Relaxed surfaces of CaAu3Cu4O12 (Im-3)

Miller indices refer to the conventional cell with roughly a = 7.4 Å. A slab's termination, or an adsorbate's site, needn't be the most stable one. Unless it was free, the lattice is the bulk crystal's, which may come from another functional.

A (110) slab (12 Au, 4 Ca, 16 Cu and 48 O atoms, net moment 2.2 μB), relaxed in r2SCAN with the first 32 atoms held:
80
Lattice="7.4488 0 0 0 10.5341 0 0 0 24.9121" pbc="T T F"
O 3.727 0.646 10.966
O 7.446 5.913 10.966
Cu 1.862 0 11.081
Cu 5.587 0 11.081
Au 0 2.634 11.081
Au 3.724 2.634 11.081
Cu 1.862 5.267 11.081
Cu 5.587 5.267 11.081
Au 0 7.901 11.081
Au 3.724 7.901 11.081
O 3.727 4.621 11.197
O 7.446 9.888 11.197
O 1.324 1.584 12.135
O 6.125 1.58 12.131
O 5.048 6.847 12.131
O 2.401 6.851 12.135
O 1.487 4.329 12.781
O 5.962 4.333 12.777
O 2.237 9.596 12.781
O 5.211 9.6 12.777
O 3.721 2.749 13.069
O 0.003 8.016 13.069
Ca 0 0 13.715
Au 3.724 0 13.715
Cu 1.862 2.634 13.715
Cu 5.587 2.634 13.715
Au 0 5.267 13.715
Ca 3.724 5.267 13.715
Cu 1.862 7.901 13.715
Cu 5.587 7.901 13.715
O 0.003 2.518 14.361
O 3.721 7.785 14.361
O 2.23 4.079 7.547
O 5.206 4.081 7.545
O 1.494 9.346 7.547
O 5.968 9.348 7.545
O 7.44 2.813 7.884
O 3.734 8.08 7.884
Au 3.72 5.106 8.345
Au 0.004 10.373 8.345
Cu 1.821 2.587 8.49
Cu 5.639 2.599 8.503
Cu 1.903 7.854 8.49
Cu 5.534 7.866 8.503
Ca 0.009 5.087 8.566
Ca 3.715 10.354 8.566
O 3.727 2.363 9.038
O 7.446 7.63 9.038
O 1.525 0.872 9.173
O 5.929 0.871 9.18
O 2.199 6.139 9.173
O 5.244 6.138 9.18
O 1.331 3.725 10.106
O 6.12 3.717 10.09
O 2.394 8.992 10.106
O 5.053 8.984 10.09
O 2.227 0.952 14.598
O 5.224 0.951 14.599
O 1.498 6.22 14.598
O 5.949 6.218 14.599
O 2.365 3.705 15.376
O 5.093 3.694 15.389
O 1.359 8.972 15.376
O 6.08 8.961 15.389
Cu 1.936 0.034 16.312
Cu 5.509 0.041 16.318
O 7.437 0.552 16.324
Cu 1.789 5.302 16.312
Cu 5.664 5.308 16.318
O 3.736 5.819 16.324
Au 7.437 2.529 16.439
Au 3.723 2.652 16.383
Au 3.736 7.797 16.439
Au 0.001 7.919 16.383
O 7.447 4.509 16.678
O 3.726 9.776 16.678
O 5.192 1.647 17.242
O 2.244 1.655 17.227
O 1.48 6.922 17.227
O 5.981 6.914 17.242

A (111) slab (18 Au, 6 Ca, 24 Cu and 72 O atoms, net moment 3.6 μB), relaxed in r2SCAN with the first 50 atoms held:
120
Lattice="10.5341 0 0 5.2671 9.1228 0 0 0 27.8256" pbc="T T F"
O 9.888 4.631 11.622
O 12.114 6.248 11.622
O 9.6 7.367 11.622
Ca 0 0 11.714
Au 5.267 0 11.714
Au 2.634 4.561 11.714
Au 7.901 4.561 11.714
O 6.205 1.753 11.811
O 3.683 2.872 11.811
O 5.913 4.497 11.811
O 11.472 2.366 12.244
O 6.847 7.128 12.244
O 13.283 8.752 12.244
Cu 2.634 1.52 12.79
Cu 7.901 1.52 12.79
Cu 5.267 6.082 12.79
Cu 10.534 6.082 12.79
O 4.329 0.675 13.336
O 7.785 3.412 13.336
O 3.687 5.036 13.336
O 1.584 0.168 13.769
O 9.596 1.288 13.769
O 4.621 7.667 13.769
Ca 5.267 3.041 13.865
Au 10.534 3.041 13.865
Au 7.901 7.602 13.865
Au 13.168 7.602 13.865
O 11.468 4.797 13.957
O 8.954 5.916 13.957
O 11.18 7.533 13.957
O 6.851 1.048 14.391
O 2.749 2.666 14.391
O 6.201 5.409 14.391
Cu 0 0 14.94
Cu 5.267 0 14.94
Cu 2.634 4.561 14.94
Cu 7.901 4.561 14.94
O 9.6 3.714 15.489
O 13.052 6.457 15.489
O 8.95 8.075 15.489
O 4.621 1.59 15.922
O 6.847 3.207 15.922
O 4.333 4.326 15.922
Au 2.634 1.52 16.015
Au 7.901 1.52 16.015
Au 5.267 6.082 16.015
Ca 10.534 6.082 16.015
O 11.18 1.456 16.111
O 6.205 7.835 16.111
O 14.217 8.954 16.111
O 9.472 4.854 7.823
O 12.129 5.776 7.823
O 10.002 7.616 7.823
O 6.821 0.808 7.972
O 2.556 2.812 7.972
O 6.424 5.503 7.972
Cu 5.244 0.2 8.549
Cu 7.739 4.441 8.549
Cu 2.819 4.482 8.549
O 9.443 3.723 8.577
O 13.122 6.317 8.577
O 9.037 8.206 8.577
Cu 0 0 8.81
Au 7.863 1.424 9.491
Au 2.569 1.601 9.491
O 4.546 1.619 9.478
O 6.859 3.127 9.478
O 4.396 4.377 9.478
Au 5.369 6.098 9.491
O 11.116 1.601 9.551
O 6.362 7.818 9.551
O 14.124 8.827 9.551
Ca 10.534 6.082 9.724
O 12.007 4.119 10.136
O 8.098 5.788 10.136
O 11.498 8.338 10.136
Cu 5.267 3.041 10.629
Cu 10.517 3.072 10.66
Cu 7.936 7.601 10.66
Cu 13.149 7.572 10.66
O 2.473 0.375 11.077
O 8.973 1.955 11.077
O 4.355 6.794 11.077
O 12.089 4.227 16.704
O 8.15 5.663 16.704
O 11.364 8.356 16.704
Cu 10.574 3.013 17.044
Cu 7.857 7.582 17.044
Cu 13.172 7.651 17.044
Cu 5.267 3.041 17.053
O 2.484 0.313 17.572
O 9.021 1.995 17.572
O 4.296 6.815 17.572
Ca 0 0 18.121
Au 5.221 0.034 18.331
Au 7.894 4.504 18.331
Au 2.686 4.585 18.331
O 6.223 1.728 18.426
O 3.652 2.87 18.426
O 5.926 4.525 18.426
O 9.909 4.433 18.497
O 12.274 6.365 18.497
O 9.419 7.447 18.497
O 11.455 2.333 18.858
O 6.827 7.158 18.858
O 13.32 8.754 18.858
Cu 10.534 6.082 19.101
Cu 7.801 1.364 19.41
Cu 2.548 1.685 19.41
Cu 5.452 6.074 19.41
Au 9.834 2.88 19.854
Au 13.657 7.076 19.854
Au 8.111 8.289 19.854
O 4.202 0.748 20.018
O 7.785 3.265 20.018
O 3.814 5.11 20.018
Ca 5.267 3.041 20.055
O 1.644 0.534 20.525
O 9.25 1.157 20.525
O 4.908 7.432 20.525
